Computed properties of SrAg5Zn (I-4m2)

This crystal was modelled from SrAg5In (I-4m2; itself a constructed crystal) by replacing In by Zn.

Method
The geometry is from r2SCAN (our DFT code, 500 eV cutoff) under symmetry constraints. Values from PBEsol (our DFT code) and the machine-learned potential SevenNet-l3i5 follow a separate relaxation.

Computing times, on virtual CPUs of a shared AMD EPYC server
Method | k-points | One run
r2SCAN (our DFT code) | 9×9×9 | 96 s on 1 CPU
PBEsol (our DFT code) | 9×9×9 | 75 s on 1 CPU
SCAN (VASP) | 9×9×9 | not given
HSE12s (our DFT code) | 7×7×7 | 82 s on 8 CPUs
HSE06 (our DFT code) | 7×7×7 | 62 s on 8 CPUs
SevenNet-l3i5 | n/a | under 1 s on 1 CPU
One run is the wall time to compute the 7-atom cell from scratch, at fixed geometry with those k-points, plus any analysis of its bands, orbitals and charges, which differs between methods.

The resistivity is only the part that phonons cause in a perfect, ordered crystal, by the Boltzmann equation with harmonic phonons and no thermal expansion. In tests, half of 74 compounds measured 1.1 to 2 times r2SCAN's value, or 1.2 to 2.1 times PBEsol's, in part from their defects. A quarter measured more, carbides often several times as much, and a few about a third less than was computed. The mean over directions is the inverse of the mean conductivity, and is near a polycrystal's value. The density of states is a broadened average over interpolated bands, and can be 20% or more from the value at the Fermi level itself.

Structure
data_SrAg5Zn
_symmetry_space_group_name_H-M 'I-4m2'
_symmetry_Int_Tables_number 119
_cell_length_a 7.177
_cell_length_b 7.177
_cell_length_c 5.383
_cell_angle_alpha 90
_cell_angle_beta 90
_cell_angle_gamma 90
loop_
_atom_site_label
_atom_site_fract_x
_atom_site_fract_y
_atom_site_fract_z
Sr1 0 0 0
Ag1 0.5 0 0.25
Ag2 0.3054 0.3054 0
Zn1 0 0.5 0.25

Stability
At 0 K, r2SCAN finds no imaginary vibration in a supercell of 56 atoms.

Properties
Property | r2SCAN | PBEsol | SevenNet-l3i5
Formation energy (eV/atom) | −0.145 | −0.150 | −0.171
Volume per atom (Å³) | 19.81 | 19.14 | 20.53
Resistivity from phonons at 300 K (mean over directions), in μΩ cm | 14.1 | 12.8 | n/a
Bulk modulus (GPa) | n/a | 81 | 65
Density of states at E_F (states/eV per atom) | 0.38 | 0.41 | n/a

It has no band gap in r2SCAN. It has none in HSE12s or HSE06 either.